Relaxed structures: P4/mmm SrNb4O6(001) on I41/amd Mo2N(001)

1 cell of SrNb4O6(001) on 1 of Mo2N(001), with [010] along [100]; the film is strained by +2.2% and +2.2% in the plane and −1.0% along its normal. The learned potential PET-MAD placed the film on the substrate, for up to three pairs of terminations. DFT then relaxed up to 6 Å on each side of the interface, with the rest of the substrate held and the rest of the film rigid, and the same atoms of each slab alone.

The interface (12 Mo, 6 N, 8 Nb, 12 O and 2 Sr atoms), relaxed in r2SCAN+rVV10:
40
Lattice="4.2552 0 0 0 4.2552 0 0 0 40.32" pbc="T T F"
N 4.229 2.052 6.989
Mo 2.103 2.256 7.284
Mo 4.241 4.224 7.331
Mo 2.104 0.007 9.041
Mo 4.226 2.08 9.158
N 2.089 2.107 9.281
Mo 4.221 0.022 11.085
N 2.077 0.001 11.166
Mo 2.145 2.131 11.351
Mo 4.247 2.127 12.978
N 0.021 4.253 13.18
Mo 2.15 4.25 13.25
N 0.008 2.122 15.022
Mo 2.133 2.128 15.126
Mo 0.043 4.25 15.291
Mo 2.17 4.253 17.03
Mo 0.049 2.124 17.108
N 2.177 2.125 17.19
O 0.049 2.125 19.207
Nb 0.051 4.254 19.215
O 2.179 4.253 19.174
Nb 2.176 4.252 21.245
Nb 0.053 2.125 21.256
O 2.18 2.125 21.275
Nb 0.052 4.253 23.315
O 0.053 2.125 23.359
O 2.18 4.252 23.353
O 2.182 2.125 25.386
Nb 0.055 2.124 25.46
Nb 2.181 4.253 25.461
Nb 0.054 4.252 27.383
O 0.051 2.124 27.571
O 2.182 4.252 27.57
Sr 2.236 2.122 29.224
O 0.005 4.253 29.479
Nb 0.199 0.01 31.403
O 2.224 0.013 31.382
O 0.232 2.13 31.413
Sr 2.488 2.144 32.934
O 4.086 4.245 33.297

The strained slab of P4/mmm SrNb4O6(001) alone (8 Nb, 12 O and 2 Sr atoms), relaxed in r2SCAN+rVV10:
22
Lattice="4.2552 0 0 0 4.2552 0 0 0 28" pbc="T T F"
O 0.066 2.126 6.981
O 2.193 4.254 6.98
Nb 0.067 4.254 7.089
Nb 0.067 2.127 8.994
Nb 2.193 4.254 8.993
O 2.194 2.126 9.11
O 0.066 2.127 11.146
Nb 0.065 4.254 11.139
O 2.193 4.253 11.146
Nb 2.195 0 13.239
Nb 0.068 2.125 13.239
O 2.196 2.127 13.164
Nb 0.067 4.253 15.161
O 0.064 2.125 15.349
O 2.196 4.253 15.349
Sr 2.249 2.124 17.002
O 0.018 4.254 17.258
Nb 0.213 0.012 19.181
O 2.238 0.015 19.16
O 0.245 2.132 19.191
Sr 2.502 2.145 20.712
O 4.099 4.247 21.076
